Relaxed structures: P63/mmc Sr(10-11) on P63mc AlN(10-10)

3 cells of Sr(10-11) on 7 of AlN(10-10), with [01-1-1] along [1-21-6]; the film is strained by +4.3% and +0.7% in the plane and −2.3% along its normal. The learned potential PET-MAD placed the film on the substrate, for up to three pairs of terminations. DFT then relaxed up to 6 Å on each side of the interface, with the rest of the substrate held and the rest of the film rigid, and the same atoms of each slab alone.

The interface (Al98N98Sr24), relaxed in r2SCAN+rVV10:
220
Lattice="3.1016 9.9436 0 -9.3047 4.9718 0 0 0 43.2" pbc="T T F"
N -3.103 3.088 6.944
N -0.002 3.088 6.944
N -6.205 8.06 6.944
N -3.103 8.06 6.944
N -0.002 8.06 6.944
N -6.205 13.031 6.944
N -3.103 13.031 6.944
Al -6.206 4.838 7.141
Al -3.104 4.838 7.141
Al -0.003 4.838 7.141
Al -6.206 9.81 7.141
Al -3.104 9.81 7.141
Al -0.003 9.81 7.141
Al -6.206 14.782 7.141
Al -4.653 2.504 7.711
Al -1.552 2.504 7.711
Al -7.755 7.476 7.711
Al -4.653 7.476 7.711
Al -1.552 7.476 7.711
Al 1.55 7.476 7.711
Al -4.653 12.448 7.711
N -7.756 5.576 7.774
N -4.655 5.576 7.774
N -1.553 5.576 7.774
N 1.548 5.576 7.774
N -4.655 10.548 7.774
N -1.553 10.548 7.774
N 1.548 10.548 7.774
N -4.653 3.065 9.584
N -1.552 3.065 9.584
Al -7.755 4.949 9.62
Al -4.653 4.949 9.62
Al -1.552 4.949 9.62
N -7.755 8.037 9.584
N -4.654 8.037 9.584
N -1.552 8.037 9.584
N 1.55 8.037 9.584
Al -7.755 9.921 9.62
Al -4.654 9.921 9.62
Al -1.552 9.921 9.62
Al 1.55 9.921 9.62
N -4.653 13.008 9.584
N -0.002 0.586 10.47
Al -3.103 2.49 10.466
Al -0.001 2.49 10.466
N -6.205 5.558 10.47
N -3.103 5.558 10.47
N -0.002 5.558 10.47
Al -6.204 7.461 10.466
Al -3.103 7.461 10.466
Al -0.001 7.461 10.466
N -6.205 10.53 10.47
N -3.103 10.53 10.47
N -0.002 10.53 10.47
Al -6.204 12.433 10.466
Al -3.103 12.433 10.466
N -3.102 3.066 12.265
N 0 3.066 12.265
Al -6.203 4.963 12.265
Al -3.102 4.963 12.265
Al 0 4.963 12.265
N -6.203 8.038 12.265
N -3.102 8.038 12.265
N 0 8.038 12.265
Al -6.203 9.935 12.265
Al -3.102 9.935 12.265
Al 0 9.935 12.265
N -6.203 13.01 12.265
N -3.102 13.01 12.265
Al -6.203 14.907 12.265
Al -1.551 2.478 13.16
N -7.754 5.552 13.16
N -4.652 5.552 13.16
N -1.551 5.552 13.16
N 1.551 5.552 13.16
Al -7.754 7.449 13.16
Al -4.652 7.449 13.16
Al -1.551 7.449 13.16
Al 1.551 7.449 13.16
N -4.652 10.524 13.16
N -1.551 10.524 13.16
N 1.551 10.524 13.16
Al -4.652 12.421 13.16
Al -1.551 12.421 13.16
N -4.652 3.066 14.951
N -1.551 3.066 14.951
Al -7.754 4.963 14.951
Al -4.652 4.963 14.951
Al -1.551 4.963 14.951
N -7.754 8.038 14.951
N -4.652 8.038 14.951
N -1.551 8.038 14.951
N 1.551 8.038 14.951
Al -7.754 9.935 14.951
Al -4.652 9.935 14.951
Al -1.551 9.935 14.951
Al 1.551 9.935 14.951
N -4.652 13.01 14.951
N 0 0.58 15.846
Al -3.102 2.478 15.846
Al 0 2.478 15.846
N -6.203 5.552 15.846
N -3.102 5.552 15.846
N 0 5.552 15.846
Al -6.203 7.449 15.846
Al -3.102 7.449 15.846
Al 0 7.449 15.846
N -6.203 10.524 15.846
N -3.102 10.524 15.846
N 0 10.524 15.846
Al -6.203 12.421 15.846
Al -3.102 12.421 15.846
N -3.102 3.066 17.637
N 0 3.066 17.637
Al -6.203 4.963 17.637
Al -3.102 4.963 17.637
Al 0 4.963 17.637
N -6.203 8.038 17.637
N -3.102 8.038 17.637
N 0 8.038 17.637
Al -6.203 9.935 17.637
Al -3.102 9.935 17.637
Al 0 9.935 17.637
N -6.203 13.01 17.637
N -3.102 13.01 17.637
Al -6.203 14.907 17.637
Al -1.551 2.478 18.532
N -7.754 5.552 18.532
N -4.652 5.552 18.532
N -1.551 5.552 18.532
N 1.551 5.552 18.532
Al -7.754 7.449 18.532
Al -4.652 7.449 18.532
Al -1.551 7.449 18.532
Al 1.551 7.449 18.532
N -4.652 10.524 18.532
N -1.551 10.524 18.532
N 1.551 10.524 18.532
Al -4.652 12.421 18.532
Al -1.551 12.421 18.532
N -4.648 3.067 20.33
N -1.561 3.069 20.327
Al -7.747 4.962 20.324
Al -4.66 4.965 20.325
Al -1.554 4.964 20.318
N -7.754 8.04 20.324
N -4.65 8.041 20.323
N -1.542 8.043 20.321
N 1.551 8.038 20.331
Al -7.751 9.94 20.333
Al -4.655 9.942 20.337
Al -1.55 9.942 20.329
Al 1.551 9.936 20.32
N -4.657 13.007 20.328
N 0.005 0.587 21.194
Al -3.101 2.478 21.244
Al -0.007 2.48 21.209
N -6.202 5.554 21.227
N -3.107 5.563 21.202
N -0.012 5.551 21.204
Al 0.002 7.441 21.223
Al -6.201 7.45 21.214
Al -3.093 7.46 21.203
N -6.205 10.521 21.233
N -3.099 10.518 21.224
N 0.008 10.528 21.21
Al -6.208 12.41 21.23
Al -3.101 12.41 21.21
Al 0.003 0.015 22.976
N -0.021 3.068 23.003
Al -6.203 4.978 23.04
Al -3.114 4.995 22.987
Al -0.025 4.971 23.004
N -6.188 8.043 23.014
N -3.067 8.044 23.009
N -0.004 8.033 23.033
Al 0.017 9.934 23.002
N -6.209 13.034 23.038
N -3.107 13.03 22.998
N -3.112 3.094 23.068
Al -6.213 9.954 23.073
Al -3.083 9.953 23.056
N -1.567 5.522 23.935
N 1.517 5.548 23.883
N -7.759 5.564 23.937
Al -7.773 7.444 23.863
Al -4.609 7.447 23.858
Al -1.542 7.369 23.885
Al 1.545 7.403 23.949
N -4.642 10.547 23.901
N -1.524 10.525 23.889
N 1.558 10.488 23.906
Al -4.646 12.394 23.855
Al -1.592 12.374 23.892
Al -1.538 2.416 23.969
N -4.649 5.57 23.955
Sr -0.092 0.048 25.948
Sr -2.991 4.596 25.919
Sr 0.621 4.938 26.108
Sr -6.131 5.947 26.089
Sr -0.498 10.168 26.094
Sr -4.566 10.236 26.338
Sr 1.542 7.64 29.036
Sr -6.712 3.935 29.179
Sr -2.596 6.447 29.174
Sr -1.024 2.187 29.352
Sr -6.233 8.498 29.72
Sr -1.935 10.283 29.994
Sr -4.041 3.528 32.35
Sr 0.095 5.186 32.35
Sr -5.075 11.815 32.35
Sr -7.535 6.13 32.938
Sr -3.4 7.787 32.938
Sr 0.736 9.444 32.938
Sr -1.299 2.709 35.536
Sr -6.468 9.338 35.536
Sr -2.333 10.995 35.536
Sr -4.795 5.326 36.069
Sr -0.659 6.983 36.069
Sr -5.828 13.612 36.069

The strained slab of P63/mmc Sr(10-11) alone (Sr24), relaxed in r2SCAN+rVV10:
24
Lattice="3.1016 9.9436 0 -9.3047 4.9718 0 0 0 24" pbc="T T F"
Sr -0.22 0.147 6.969
Sr -5.388 6.772 6.967
Sr -1.253 8.432 6.963
Sr -3.712 2.762 7.498
Sr 0.423 4.421 7.493
Sr -4.747 11.049 7.496
Sr -6.781 4.311 10.098
Sr -2.643 5.97 10.097
Sr 1.49 7.626 10.097
Sr -0.966 1.946 10.681
Sr -6.137 8.575 10.682
Sr -2.002 10.23 10.682
Sr -4.05 3.528 13.319
Sr 0.085 5.185 13.319
Sr -5.084 11.815 13.319
Sr -7.545 6.13 13.907
Sr -3.409 7.787 13.907
Sr 0.726 9.444 13.907
Sr -1.309 2.709 16.505
Sr -6.478 9.338 16.505
Sr -2.342 10.995 16.505
Sr -4.804 5.326 17.037
Sr -0.669 6.983 17.037
Sr -5.838 13.612 17.037
